Relaxed structures from a DFT study of these cases:
- the (110) surface of Mo5Si3 (I4/mcm)
- the (100) surface of Mo5Si3 (I4/mcm)
- the (101) surface of Mo5Si3 (I4/mcm)

They can include metastable forms and reference structures, such as a clean host or a free molecule. Learned potentials proposed many of the starting structures, and made any amorphous part.

A slab (26 Mo and 14 Si atoms), relaxed in rev-vdW-DF2 with the first 8 atoms held:
40
Lattice="4.9047 0 0 -2.4523 6.8313 0 0 0 30" pbc="T T F"
Mo 2.452 1.01 12.831
Mo 2.452 5.822 12.831
Si 0 1.129 14.189
Mo -1.226 3.416 14.189
Mo 1.226 3.416 14.189
Si 0 5.702 14.189
Mo 2.452 1.01 15.547
Mo 2.452 5.822 15.547
Mo -0.001 1.172 6.308
Mo -0.002 5.663 6.307
Si 2.452 1.19 7.093
Si 2.451 5.644 7.09
Mo 1.233 3.417 7.43
Mo 3.67 3.417 7.43
Mo -0.001 0.945 8.68
Mo -0.001 5.887 8.68
Mo 2.452 2.019 9.721
Si -0.001 3.416 9.663
Mo 2.452 4.813 9.721
Si 1.226 0 10.791
Si 3.678 0 10.791
Mo 0 2.049 11.784
Mo 0 4.782 11.784
Si 2.452 3.416 11.871
Si 2.452 3.416 16.507
Mo 0 2.049 16.594
Mo 0 4.782 16.594
Si 1.226 0 17.588
Si 3.678 0 17.588
Mo 2.452 2.018 18.657
Si -0.001 3.415 18.715
Mo 2.452 4.812 18.657
Mo -0.001 0.944 19.699
Mo -0.001 5.886 19.699
Mo 1.233 3.415 20.948
Mo 3.67 3.415 20.947
Si 2.451 1.189 21.287
Si 2.451 5.641 21.287
Mo -0.001 1.168 22.07
Mo -0.001 5.663 22.07

A slab (22 Mo and 14 Si atoms), relaxed in rev-vdW-DF2 with the first 8 atoms held:
36
Lattice="4.9047 0 0 -2.4523 6.8313 0 0 0 27" pbc="T T F"
Mo 2.452 1.01 11.473
Mo 2.452 5.822 11.473
Si 0 1.129 12.831
Mo -1.226 3.416 12.831
Mo 1.226 3.416 12.831
Si 0 5.702 12.831
Mo 2.452 1.01 14.189
Mo 2.452 5.822 14.189
Si 2.454 1.152 6.048
Si 2.455 5.679 6.048
Mo 1.236 3.416 6.207
Mo 3.676 3.415 6.207
Mo 0.001 1.015 7.287
Mo 0.002 5.817 7.287
Si 0.002 3.416 8.392
Mo 2.454 2.038 8.467
Mo 2.454 4.793 8.467
Si 1.227 0 9.383
Si 3.679 0 9.383
Mo 0.001 2.027 10.453
Mo 0 4.805 10.453
Si 2.453 3.416 10.555
Si 2.452 3.416 15.107
Mo 0 2.027 15.21
Mo -0.001 4.805 15.21
Si 1.225 0 16.279
Si 3.677 0 16.279
Mo 2.451 2.038 17.196
Mo 2.451 4.793 17.196
Si -0.002 3.416 17.271
Mo -0.002 1.015 18.376
Mo -0.001 5.817 18.376
Mo 1.228 3.416 19.455
Mo 3.668 3.415 19.455
Si 2.449 1.152 19.614
Si 2.45 5.679 19.615

A slab (28 Mo and 16 Si atoms), relaxed in rev-vdW-DF2 with the first 8 atoms held:
44
Lattice="4.9047 0 0 -2.4523 6.8313 0 0 0 31" pbc="T T F"
Si 0 3.416 13.76
Mo 2.452 2.058 13.879
Mo 2.452 4.774 13.879
Si 1.226 0 14.889
Si 3.679 0 14.889
Mo 0 2.058 15.899
Mo 0 4.774 15.899
Si 2.452 3.416 16.018
Mo 2.453 0.89 6.235
Mo 2.453 5.939 6.236
Si 2.452 3.415 6.549
Mo -0.001 2.101 7.071
Mo -0.001 4.73 7.071
Si 1.226 0 8.142
Si 1.226 6.831 8.142
Mo 2.452 2.169 8.975
Mo 2.453 4.662 8.976
Si 0 3.415 9.212
Mo 0 1.038 10.096
Mo 0 5.793 10.096
Si 2.452 1.121 11.444
Si 2.452 5.71 11.445
Mo 1.237 3.416 11.485
Mo 3.668 3.415 11.485
Mo 0 1.013 12.839
Mo 0 5.818 12.839
Mo 2.452 1.013 16.939
Mo 2.452 5.818 16.939
Si 0 1.122 18.333
Mo -1.216 3.416 18.293
Mo 1.215 3.416 18.293
Si 0 5.71 18.334
Mo 2.451 1.039 19.682
Mo 2.452 5.794 19.682
Si 2.451 3.417 20.566
Mo -0.001 2.17 20.802
Mo -0.001 4.662 20.803
Si 1.225 0.001 21.636
Si 3.677 0 21.636
Mo 2.453 2.102 22.707
Mo 2.453 4.731 22.708
Si -0.001 3.417 23.229
Mo -0.001 0.892 23.542
Mo -0.001 5.942 23.543

A slab (24 Mo and 16 Si atoms), relaxed in rev-vdW-DF2 with the first 8 atoms held:
40
Lattice="4.9047 0 0 -2.4523 6.8313 0 0 0 29" pbc="T T F"
Si 0 3.416 12.831
Mo 2.452 2.058 12.951
Mo 2.452 4.774 12.951
Si 1.226 0 13.96
Si 3.679 0 13.96
Mo 0 2.058 14.97
Mo 0 4.774 14.97
Si 2.452 3.416 15.09
Si 2.452 3.415 5.961
Mo 0 2.129 6.345
Mo 0 4.7 6.345
Si -1.227 6.83 6.958
Si 1.226 6.83 6.958
Mo 2.452 2.047 8.11
Mo 2.452 4.783 8.11
Si 0 3.415 8.387
Mo 0 0.959 9.172
Mo 0 5.871 9.171
Si 2.452 1.135 10.534
Si 2.452 5.696 10.534
Mo 1.234 3.415 10.565
Mo 3.671 3.415 10.565
Mo 0 1.014 11.899
Mo 0 5.817 11.899
Mo 2.452 1.014 16.022
Mo 2.452 5.817 16.022
Si -0.001 1.135 17.387
Mo -1.22 3.416 17.356
Mo 1.217 3.415 17.356
Si -0.001 5.696 17.387
Mo 2.451 0.959 18.749
Mo 2.45 5.872 18.749
Si 2.45 3.415 19.533
Mo -0.002 2.047 19.811
Mo -0.002 4.783 19.811
Si 1.224 0 20.963
Si 3.676 0 20.963
Mo 2.45 2.13 21.576
Mo 2.45 4.7 21.576
Si -0.003 3.415 21.96

A slab (20 Mo and 14 Si atoms), relaxed in rev-vdW-DF2 with the first 8 atoms held:
34
Lattice="4.9047 0 0 -2.4523 6.8313 0 0 0 27" pbc="T T F"
Si 0 3.416 11.702
Mo 2.452 2.058 11.822
Mo 2.452 4.774 11.822
Si 1.226 0 12.831
Si 3.679 0 12.831
Mo 0 2.058 13.841
Mo 0 4.774 13.841
Si 2.452 3.416 13.96
Si 1.226 0 6.057
Si 3.679 0 6.057
Si 0.001 3.416 6.984
Mo 2.452 2.069 7.089
Mo 2.453 4.764 7.089
Mo 0 1.051 8.082
Mo 0 5.781 8.082
Si 2.452 1.128 9.426
Mo -1.209 3.416 9.408
Mo 1.21 3.416 9.408
Si 2.452 5.703 9.426
Mo 0 1 10.779
Mo 0 5.832 10.779
Mo 2.453 1 14.883
Mo 2.452 5.832 14.884
Si 0 1.128 16.236
Si 0 5.703 16.236
Mo 1.243 3.416 16.254
Mo 3.662 3.416 16.254
Mo 2.453 1.051 17.58
Mo 2.452 5.781 17.581
Mo 0 2.068 18.573
Mo 0.001 4.764 18.573
Si 2.453 3.416 18.679
Si 1.227 0.001 19.605
Si 3.679 0.001 19.605

A slab (30 Mo and 16 Si atoms), relaxed in rev-vdW-DF2 with the first 8 atoms held:
46
Lattice="4.9047 0 0 -2.4523 6.8313 0 0 0 32" pbc="T T F"
Mo 0 1.01 13.879
Mo 0 5.822 13.879
Si 2.452 1.129 15.237
Mo -1.226 3.416 15.237
Mo 1.226 3.416 15.237
Si 2.452 5.702 15.237
Mo 0 1.01 16.595
Mo 0 5.822 16.595
Si 2.456 3.416 5.955
Mo 0.004 2.169 6.19
Mo 0.004 4.659 6.191
Mo 2.455 1.01 7.065
Mo 2.456 5.822 7.065
Si 0.003 1.124 8.424
Mo 1.245 3.416 8.413
Mo 3.665 3.416 8.413
Si 0.002 5.708 8.423
Mo 2.455 1.009 9.732
Mo 2.455 5.822 9.732
Si 2.454 3.416 10.707
Mo 0.002 2.058 10.813
Mo 0.002 4.773 10.813
Si 1.227 0 11.815
Si 3.68 0 11.815
Mo 2.453 2.045 12.835
Mo 2.453 4.786 12.835
Si 0.001 3.416 12.954
Si 0 3.415 17.521
Mo 2.452 2.046 17.64
Mo 2.452 4.786 17.64
Si 1.226 0 18.66
Si 3.678 0 18.66
Mo 0 2.058 19.663
Mo 0 4.773 19.661
Si 2.452 3.415 19.768
Mo 2.452 1.009 20.743
Mo 2.452 5.822 20.742
Si 0 1.122 22.052
Mo 1.243 3.415 22.062
Mo 3.662 3.415 22.062
Si 0 5.707 22.051
Mo 2.452 1.009 23.411
Mo 2.453 5.82 23.41
Mo 0 2.174 24.284
Mo 0 4.664 24.286
Si 2.452 3.415 24.521

A slab (34 Mo and 22 Si atoms), relaxed in rev-vdW-DF2 with the first 8 atoms held:
56
Lattice="4.9047 0 0 0 9.661 0 0 0 30" pbc="T T F"
Mo 2.452 2.169 13.303
Mo 0 7.492 13.303
Si 1.226 0 14.044
Si 3.679 0 14.044
Mo 1.226 4.83 14.044
Mo 3.679 4.83 14.044
Mo 0 2.169 14.785
Mo 2.452 7.492 14.785
Si 2.453 3.315 5.977
Si 0.001 6.344 5.977
Mo 2.453 0.871 6.7
Mo 0 8.787 6.701
Mo 0 4.079 7.114
Mo 2.453 5.581 7.114
Si 0 1.583 7.498
Si 2.452 8.077 7.499
Mo 2.453 2.65 8.473
Mo 0 7.011 8.473
Mo 1.226 0 9.221
Mo 3.678 0 9.221
Si 1.226 4.83 9.215
Si 3.679 4.83 9.216
Mo 0 2.652 9.941
Mo 2.453 7.008 9.942
Si 2.453 1.617 10.835
Si 0 8.044 10.835
Mo 2.453 4.085 11.367
Mo 0 5.576 11.368
Mo 0 0.741 11.877
Mo 2.452 8.92 11.877
Si 0 3.216 12.42
Si 2.453 6.444 12.42
Si 2.452 3.217 15.668
Si 0 6.444 15.668
Mo 2.452 0.741 16.211
Mo 0 8.92 16.211
Mo 0 4.085 16.721
Mo 2.452 5.576 16.721
Si 0 1.617 17.253
Si 2.452 8.044 17.253
Mo 2.452 2.652 18.147
Mo 0 7.008 18.147
Mo 1.226 0 18.867
Mo 3.678 0 18.867
Si 1.226 4.83 18.873
Si 3.678 4.83 18.873
Mo 0 2.65 19.615
Mo 2.452 7.011 19.615
Si 2.452 1.583 20.59
Si 0 8.077 20.589
Mo 2.452 4.079 20.974
Mo 0 5.581 20.974
Mo 0 0.872 21.388
Mo 2.453 8.788 21.387
Si 0.001 3.315 22.111
Si 2.452 6.344 22.111

A slab (34 Mo and 18 Si atoms), relaxed in rev-vdW-DF2 with the first 8 atoms held:
52
Lattice="4.9047 0 0 0 9.661 0 0 0 28" pbc="T T F"
Mo 2.452 2.169 12.751
Mo 0 7.492 12.751
Si 1.226 0 13.492
Si 3.679 0 13.492
Mo 1.226 4.83 13.492
Mo 3.679 4.83 13.492
Mo 0 2.169 14.233
Mo 2.452 7.492 14.233
Mo 2.452 0.775 6.279
Mo 0 8.886 6.278
Mo 4.902 4.201 6.659
Mo 2.455 5.46 6.659
Si 0 1.714 6.83
Si 2.452 7.947 6.83
Mo 2.452 2.647 7.853
Mo 4.904 7.014 7.853
Mo 1.226 0 8.628
Mo 3.678 0 8.628
Si 1.226 4.83 8.715
Si 3.678 4.83 8.717
Mo 0 2.61 9.372
Mo 2.452 7.051 9.372
Si 2.452 1.611 10.259
Si 0 8.05 10.259
Mo 2.452 4.06 10.829
Mo 0 5.601 10.829
Mo 0 0.725 11.324
Mo 2.452 8.936 11.324
Si 0 3.212 11.859
Si 2.452 6.449 11.859
Si 2.452 3.212 15.125
Si 0 6.449 15.125
Mo 2.452 0.725 15.66
Mo 0 8.935 15.66
Mo 0 4.06 16.155
Mo 2.452 5.601 16.155
Si 0 1.61 16.724
Si 2.452 8.05 16.724
Mo 2.452 2.61 17.611
Mo 0 7.051 17.611
Si 1.226 4.83 18.268
Si 3.678 4.83 18.267
Mo 1.226 0 18.356
Mo 3.678 0 18.356
Mo 0 2.647 19.13
Mo 2.452 7.014 19.13
Si 2.452 1.713 20.154
Si 0 7.947 20.154
Mo 2.453 4.201 20.325
Mo 4.904 5.46 20.325
Mo 0 0.775 20.705
Mo 2.452 8.886 20.705

A slab (30 Mo and 18 Si atoms), relaxed in rev-vdW-DF2 with the first 8 atoms held:
48
Lattice="4.9047 0 0 0 9.661 0 0 0 27" pbc="T T F"
Mo 2.452 2.169 12.258
Mo 0 7.492 12.258
Si 1.226 0 12.999
Si 3.679 0 12.999
Mo 1.226 4.83 12.999
Mo 3.679 4.83 12.999
Mo 0 2.169 13.741
Mo 2.452 7.492 13.741
Mo 0 4.175 6.188
Mo 2.452 5.487 6.188
Si 4.904 1.726 6.569
Si 2.452 7.935 6.569
Mo 2.452 2.616 7.446
Mo 4.904 7.044 7.445
Mo 1.226 0 8.121
Mo 3.678 0 8.121
Si 1.226 4.831 8.206
Si 3.678 4.83 8.206
Mo 0 2.668 8.961
Mo 2.452 6.993 8.961
Si 2.452 1.611 9.772
Si 0 8.05 9.772
Mo 2.452 4.076 10.328
Mo 0 5.585 10.328
Mo 0 0.726 10.821
Mo 2.452 8.935 10.821
Si 0 3.215 11.394
Si 2.452 6.446 11.393
Si 2.452 3.215 14.605
Si 4.904 6.446 14.605
Mo 2.452 0.726 15.178
Mo 0 8.935 15.178
Mo 4.904 4.076 15.671
Mo 2.452 5.585 15.671
Si 4.904 1.611 16.227
Si 2.452 8.05 16.227
Mo 2.451 2.668 17.038
Mo 0 6.993 17.038
Si 1.225 4.831 17.794
Si 3.678 4.83 17.792
Mo 1.226 0 17.878
Mo 3.678 0 17.878
Mo 4.903 2.616 18.553
Mo 2.453 7.044 18.554
Si 2.451 1.726 19.43
Si 0 7.935 19.43
Mo 2.452 4.175 19.811
Mo 4.901 5.487 19.811

A slab (26 Mo and 18 Si atoms), relaxed in rev-vdW-DF2 with the first 8 atoms held:
44
Lattice="4.9047 0 0 0 9.661 0 0 0 26" pbc="T T F"
Mo 2.452 2.169 11.706
Mo 0 7.492 11.706
Si 1.226 0 12.447
Si 3.679 0 12.447
Mo 1.226 4.83 12.447
Mo 3.679 4.83 12.447
Mo 0 2.169 13.188
Mo 2.452 7.492 13.188
Si 0.002 1.791 6.113
Si 2.455 7.87 6.112
Mo 2.456 2.529 6.993
Mo 0.002 7.132 6.993
Si 1.228 4.831 7.375
Si 3.681 4.83 7.375
Mo 1.228 0 7.62
Mo 3.681 0 7.621
Mo 0.003 2.722 8.422
Mo 2.455 6.939 8.421
Si 2.454 1.623 9.285
Si 0.002 8.037 9.286
Mo 2.455 4.138 9.697
Mo 0.001 5.522 9.697
Mo 0.001 0.764 10.268
Mo 2.453 8.897 10.268
Si 0 3.231 10.852
Si 2.453 6.43 10.852
Si 2.452 3.23 14.042
Si 0 6.43 14.042
Mo 2.452 0.764 14.627
Mo 0 8.897 14.627
Mo 0 4.138 15.198
Mo 2.452 5.522 15.198
Si 0 1.623 15.609
Si 2.453 8.037 15.609
Mo 2.452 2.722 16.473
Mo 0 6.939 16.473
Mo 1.226 0 17.274
Mo 3.678 0 17.274
Si 1.226 4.83 17.52
Si 3.678 4.83 17.519
Mo 4.904 2.529 17.902
Mo 2.451 7.131 17.901
Si 2.451 1.791 18.782
Si 4.904 7.87 18.782

A slab (36 Mo and 20 Si atoms), relaxed in rev-vdW-DF2 with the first 8 atoms held:
56
Lattice="4.9047 0 0 0 9.661 0 0 0 29" pbc="T T F"
Si 2.452 1.617 13.188
Si 0 8.044 13.188
Mo 2.452 4.089 13.741
Mo 0 5.572 13.741
Mo 0 0.741 14.233
Mo 2.452 8.92 14.233
Si 0 3.214 14.785
Si 2.452 6.447 14.785
Mo 2.453 2.218 6.296
Mo 0 7.442 6.296
Si 1.226 0 6.475
Si 3.678 -0.001 6.476
Mo 1.226 4.831 6.865
Mo 3.679 4.829 6.865
Mo 0.001 2.202 7.441
Mo 2.452 7.458 7.441
Si 2.452 3.24 8.477
Si 4.904 6.421 8.477
Mo 2.453 0.694 8.796
Mo 0 8.966 8.796
Mo 0 4.047 9.43
Mo 2.452 5.613 9.43
Si 0 1.606 9.932
Si 2.452 8.054 9.932
Mo 2.452 2.633 10.847
Mo 0 7.027 10.847
Mo 1.226 0 11.548
Mo 3.679 0 11.548
Si 1.226 4.83 11.579
Si 3.679 4.83 11.579
Mo 0 2.66 12.319
Mo 2.452 7.001 12.319
Mo 2.452 2.17 15.654
Mo 0 7.491 15.654
Si 1.226 0 16.395
Si 3.678 0 16.395
Mo 1.226 4.831 16.425
Mo 3.678 4.83 16.425
Mo 0 2.197 17.126
Mo 2.452 7.464 17.127
Si 2.452 3.224 18.042
Si 4.904 6.437 18.042
Mo 2.452 0.783 18.544
Mo 0 8.878 18.544
Mo 4.904 4.136 19.178
Mo 2.452 5.525 19.177
Si 4.903 1.591 19.497
Si 2.451 8.071 19.497
Mo 2.452 2.628 20.533
Mo 4.904 7.034 20.533
Mo 1.225 0.001 21.109
Mo 3.678 9.66 21.109
Si 1.225 4.831 21.498
Si 3.677 4.831 21.499
Mo 4.904 2.612 21.678
Mo 2.451 7.049 21.678

A slab (32 Mo and 20 Si atoms), relaxed in rev-vdW-DF2 with the first 8 atoms held:
52
Lattice="4.9047 0 0 0 9.661 0 0 0 28" pbc="T T F"
Si 2.452 1.617 12.447
Si 0 8.044 12.447
Mo 2.452 4.089 12.999
Mo 0 5.572 12.999
Mo 0 0.741 13.492
Mo 2.452 8.92 13.492
Si 0 3.214 14.044
Si 2.452 6.447 14.044
Si 3.679 -0.001 6.015
Si 1.227 9.659 6.015
Mo 1.227 4.83 6.141
Mo 3.679 4.831 6.146
Mo 0 2.17 6.782
Mo 2.454 7.486 6.781
Si 2.451 3.086 7.471
Si 0.002 6.576 7.468
Mo 2.453 0.754 8.219
Mo 0 8.907 8.22
Mo 0.001 4.177 8.683
Mo 2.452 5.486 8.684
Si 0 1.647 9.199
Si 2.453 8.015 9.199
Mo 2.452 2.679 10.081
Mo 0 6.982 10.079
Mo 1.226 0 10.832
Mo 3.679 0 10.832
Si 1.226 4.83 10.854
Si 3.679 4.831 10.853
Mo 0 2.671 11.556
Mo 2.452 6.991 11.556
Mo 2.452 2.16 14.936
Mo 0 7.501 14.936
Si 1.226 0 15.639
Si 3.679 0 15.637
Mo 1.226 4.83 15.66
Mo 3.679 4.83 15.66
Mo 0 2.152 16.411
Mo 2.453 7.51 16.412
Si 2.452 3.184 17.293
Si 0.001 6.476 17.293
Mo 2.454 0.654 17.808
Mo 4.903 9.006 17.808
Mo 0 4.076 18.273
Mo 2.453 5.585 18.272
Si 4.9 1.745 19.021
Si 2.458 7.916 19.023
Mo 2.451 2.659 19.71
Mo 0.003 7.004 19.71
Mo 1.227 0 20.341
Mo 3.68 0.001 20.356
Si 1.227 4.83 20.476
Si 3.679 4.832 20.477

A slab (28 Mo and 16 Si atoms), relaxed in rev-vdW-DF2 with the first 8 atoms held:
44
Lattice="4.9047 0 0 0 9.661 0 0 0 27" pbc="T T F"
Si 2.452 1.617 11.706
Si 0 8.044 11.706
Mo 2.452 4.089 12.258
Mo 0 5.572 12.258
Mo 0 0.741 12.751
Mo 2.452 8.92 12.751
Si 0 3.214 13.303
Si 2.452 6.447 13.303
Mo 0.001 2.054 6.321
Mo 2.451 7.606 6.321
Si 2.453 3.236 6.731
Si 4.904 6.425 6.731
Mo 2.453 0.779 7.468
Mo 0 8.881 7.468
Mo 0 4.034 7.824
Mo 2.452 5.626 7.824
Si 0 1.567 8.599
Si 2.452 8.094 8.598
Mo 2.452 2.648 9.319
Mo 0 7.013 9.319
Si 1.226 4.831 10.04
Si 3.679 4.83 10.04
Mo 1.226 0 10.126
Mo 3.678 0 10.126
Mo 0 2.692 10.823
Mo 2.452 6.969 10.823
Mo 2.452 2.138 14.187
Mo 0 7.522 14.187
Mo 1.226 4.83 14.883
Mo 3.678 4.83 14.883
Si 1.226 0 14.969
Si 3.678 0 14.969
Mo 0 2.183 15.69
Mo 2.452 7.478 15.69
Si 2.452 3.264 16.411
Si 4.904 6.397 16.411
Mo 2.452 0.796 17.185
Mo 0 8.865 17.185
Mo 4.904 4.051 17.541
Mo 2.452 5.61 17.541
Si 4.904 1.595 18.278
Si 2.453 8.066 18.278
Mo 2.451 2.776 18.688
Mo 0 6.885 18.688

A slab (33 Mo and 21 Si atoms), relaxed in rev-vdW-DF2 with the first 8 atoms held:
54
Lattice="7.2582 0 0 -6.4296 7.2107 0 0 0 27" pbc="T T F"
Mo 4.062 0.057 12.164
Si 0.632 2.73 12.56
Mo -1.381 4.248 12.81
Mo 3.199 2.852 12.921
Si -0.016 6.457 12.921
Mo 1.506 0.35 13.033
Si -3.645 5.388 13.283
Mo -1.381 1.675 13.679
Si 1.259 5.336 6.091
Si -2.477 4.178 6.28
Mo 0.71 0.632 6.361
Mo 2.422 3.127 6.506
Si 3.434 0.756 6.656
Mo -1.01 6.347 6.683
Mo -0.135 3.509 7.23
Mo -3.985 5.82 7.727
Si -1.03 1.261 8.046
Mo 1.554 1.33 8.471
Mo 4.24 2.766 8.471
Si -1.726 4.955 8.563
Mo 0.676 6.088 8.695
Si 1.974 3.939 8.942
Mo 4.251 0.225 9.286
Mo -0.287 3.293 9.979
Si -4.459 6.785 10.341
Mo -3.207 4.633 10.631
Mo 2.365 2.104 10.724
Si -0.849 5.723 10.738
Mo -0.293 0.728 10.827
Si 4.938 2.238 11.096
Mo 1.51 4.914 11.509
Mo 1.343 4.765 14.334
Si 3.61 1.054 14.747
Mo -1.551 6.079 15.016
Mo 4.038 3.595 15.119
Si 0.809 7.201 15.104
Mo 1.332 2.208 15.212
Si -0.663 3.698 15.502
Mo -4.1 6.365 15.864
Mo 5.688 1.507 16.557
Si 2.259 4.193 16.901
Mo 0.271 5.728 17.148
Si 0.844 0.774 17.279
Mo 3.166 1.808 17.372
Mo -2.359 4.313 17.371
Si -1.996 6.872 17.798
Mo 0.242 3.117 18.117
Mo -4.332 6.239 18.613
Mo 6.638 0.221 19.16
Si -2.004 2.378 19.187
Mo 3.015 3.655 19.336
Mo -1.57 5.069 19.481
Si 1.7 1.432 19.563
Si 0.953 5.062 19.752

A slab (33 Mo and 19 Si atoms), relaxed in rev-vdW-DF2 with the first 8 atoms held:
52
Lattice="7.2582 0 0 -6.4296 7.2107 0 0 0 27" pbc="T T F"
Mo 4.062 0.057 11.914
Si 0.632 2.73 12.31
Mo -1.381 4.248 12.56
Mo 3.199 2.852 12.671
Si -0.016 6.457 12.671
Mo 1.506 0.35 12.783
Si -3.645 5.388 13.033
Mo -1.381 1.675 13.429
Si -2.45 4.202 6.031
Mo -5.805 7.148 6.199
Mo 2.483 3.076 6.329
Si 3.482 0.742 6.396
Mo -0.983 6.324 6.44
Mo -0.062 3.647 7.044
Mo -4.017 5.831 7.496
Si -0.967 1.302 7.769
Mo 1.581 1.334 8.1
Mo 4.247 2.775 8.198
Si -1.731 4.978 8.34
Mo 0.663 6.106 8.517
Si 1.987 3.956 8.71
Mo 4.281 0.225 9.028
Mo -0.278 3.308 9.739
Si -4.463 6.813 10.058
Mo 2.35 2.101 10.444
Mo -3.204 4.631 10.394
Si -0.861 5.724 10.513
Mo -0.299 0.727 10.595
Si 4.929 2.233 10.835
Mo 1.514 4.919 11.254
Mo 1.337 4.761 14.089
Si 3.616 1.063 14.508
Mo -1.549 6.084 14.748
Si 7.239 0.003 14.83
Mo 1.333 2.205 14.948
Mo -3.217 3.61 14.898
Si -0.69 3.705 15.285
Mo -4.115 6.358 15.604
Mo 5.686 1.478 16.315
Si 2.24 4.182 16.633
Mo 0.255 5.743 16.826
Si 0.821 0.782 17.003
Mo 3.156 1.802 17.144
Mo -2.367 4.285 17.242
Si -2.044 6.814 17.573
Mo 0.234 3.149 17.847
Mo -4.476 6.182 18.298
Mo 6.656 0.192 18.902
Si -1.996 2.329 18.948
Mo 3.059 3.589 19.014
Mo -0.874 5.077 19.144
Si 1.674 1.407 19.311

A slab (27 Mo and 17 Si atoms), relaxed in rev-vdW-DF2 with the first 8 atoms held:
44
Lattice="7.2582 0 0 -6.4296 7.2107 0 0 0 26" pbc="T T F"
Mo 4.062 0.057 11.441
Si 0.632 2.73 11.837
Mo -1.381 4.248 12.087
Mo 3.199 2.852 12.199
Si -0.016 6.457 12.199
Mo 1.506 0.35 12.31
Si -3.645 5.388 12.56
Mo -1.381 1.675 12.957
Si 3.376 0.843 6.265
Mo -0.084 3.347 6.797
Mo -3.948 5.921 7.261
Si 6.195 1.101 7.384
Si -1.649 5.073 7.524
Mo 1.399 1.37 7.676
Mo 4.319 2.765 7.754
Si 2.055 3.888 8.119
Mo 0.696 6.063 8.068
Mo 4.209 0.182 8.66
Mo -0.298 3.3 9.266
Si -4.508 6.818 9.64
Mo -3.183 4.627 9.899
Mo 2.339 2.098 9.96
Si -0.858 5.69 9.994
Mo -0.323 0.732 10.155
Si 4.913 2.237 10.349
Mo 1.529 4.911 10.756
Mo 1.344 4.746 13.641
Si 3.614 1.079 14.048
Mo -1.551 6.108 14.242
Mo -3.212 3.62 14.437
Si -6.416 7.206 14.403
Mo 1.335 2.184 14.498
Si -0.69 3.75 14.758
Mo -4.105 6.377 15.131
Mo 5.737 1.543 15.737
Si 2.3 4.106 16.278
Mo 0.294 5.705 16.329
Mo 3.157 1.729 16.644
Mo -2.382 4.471 16.721
Si 0.718 0.711 16.873
Si -1.834 6.886 17.012
Mo 0.137 3.092 17.136
Mo -4.177 6.17 17.6
Si -2.084 2.447 18.133

A slab (32 Mo and 18 Si atoms), relaxed in rev-vdW-DF2 with the first 12 atoms held:
50
Lattice="7.2582 0 0 -6.4296 7.2107 0 0 0 27" pbc="T T F"
Mo -3.196 4.615 11.691
Mo 2.37 2.113 11.802
Si -0.845 5.719 11.802
Mo -0.309 0.718 11.914
Si 4.936 2.235 12.164
Mo 1.506 4.909 12.56
Mo 4.062 0.057 13.231
Si 0.632 2.73 13.627
Mo -1.381 4.248 13.877
Mo 3.199 2.852 13.989
Si -0.016 6.457 13.989
Mo 1.506 0.35 14.1
Mo -3.9 5.942 6.435
Mo 5.472 1.711 6.916
Si 0.994 5.372 7.015
Si -2.349 4.174 7.118
Mo 0.59 0.64 7.329
Mo 2.459 3.29 7.489
Si 3.187 0.879 7.594
Mo -1.233 6.486 7.667
Mo -0.125 3.444 8.224
Mo -4.027 5.837 8.869
Si -1.017 1.254 9.31
Mo 4.218 2.777 9.489
Mo 1.53 1.341 9.552
Si -1.686 4.96 9.596
Mo 0.682 6.085 9.767
Si 1.947 3.897 9.977
Mo 4.212 0.202 10.375
Mo -0.292 3.296 11.066
Si -4.476 6.798 11.447
Si -3.643 5.378 14.344
Mo -1.397 1.67 14.725
Mo 1.356 4.763 15.416
Si 3.622 1.069 15.814
Mo -1.543 6.091 16.024
Si -0.004 0.005 16.195
Mo -3.22 3.625 16.239
Mo 1.351 2.189 16.302
Si -0.672 3.712 16.481
Mo -4.092 6.339 16.922
Mo 5.694 1.522 17.567
Mo 0.372 5.69 18.124
Si 2.382 4.088 18.197
Mo 3.109 1.676 18.303
Mo -2.279 4.325 18.462
Si 0.66 0.791 18.673
Si -1.855 6.804 18.776
Mo 0.097 3.254 18.874
Mo -4.219 6.235 19.356

A slab (30 Mo and 18 Si atoms), relaxed in rev-vdW-DF2 with the first 12 atoms held:
48
Lattice="7.2582 0 0 -6.4296 7.2107 0 0 0 26" pbc="T T F"
Mo -3.196 4.615 11.02
Mo 2.37 2.113 11.131
Si -0.845 5.719 11.131
Mo -0.309 0.718 11.243
Si 4.936 2.235 11.493
Mo 1.506 4.909 11.889
Mo 4.062 0.057 12.56
Si 0.632 2.73 12.957
Mo -1.381 4.248 13.207
Mo 3.199 2.852 13.318
Si -0.016 6.457 13.318
Mo 1.506 0.35 13.429
Mo 5.464 1.853 6.326
Si -2.485 4.315 6.547
Si 1.247 5.414 6.508
Mo 0.588 0.744 6.658
Si 3.259 0.716 6.943
Mo 2.477 3.147 6.861
Mo -1.059 6.454 7.082
Mo -0.139 3.487 7.524
Mo -3.958 5.802 8.143
Si -0.974 1.249 8.66
Mo 4.258 2.73 8.838
Mo 1.568 1.344 8.861
Si -1.695 4.941 8.952
Mo 0.7 6.077 9.089
Si 1.983 3.905 9.31
Mo 4.224 0.21 9.718
Mo -0.283 3.295 10.376
Si -4.475 6.784 10.741
Si -3.644 5.392 13.708
Mo -1.407 1.67 14.073
Mo 1.345 4.755 14.731
Si 3.586 1.06 15.139
Mo -1.561 6.099 15.361
Si 0.006 0.024 15.497
Mo 1.31 2.236 15.611
Mo 4.001 3.621 15.588
Si -0.716 3.716 15.789
Mo -4.161 6.374 16.306
Mo 5.708 1.478 16.926
Mo 0.198 5.722 17.366
Si 2.309 4.249 17.505
Mo 3.092 1.818 17.588
Mo -2.278 4.221 17.791
Si 0.796 0.65 17.902
Si -2.107 6.762 17.942
Mo 0.104 3.112 18.123
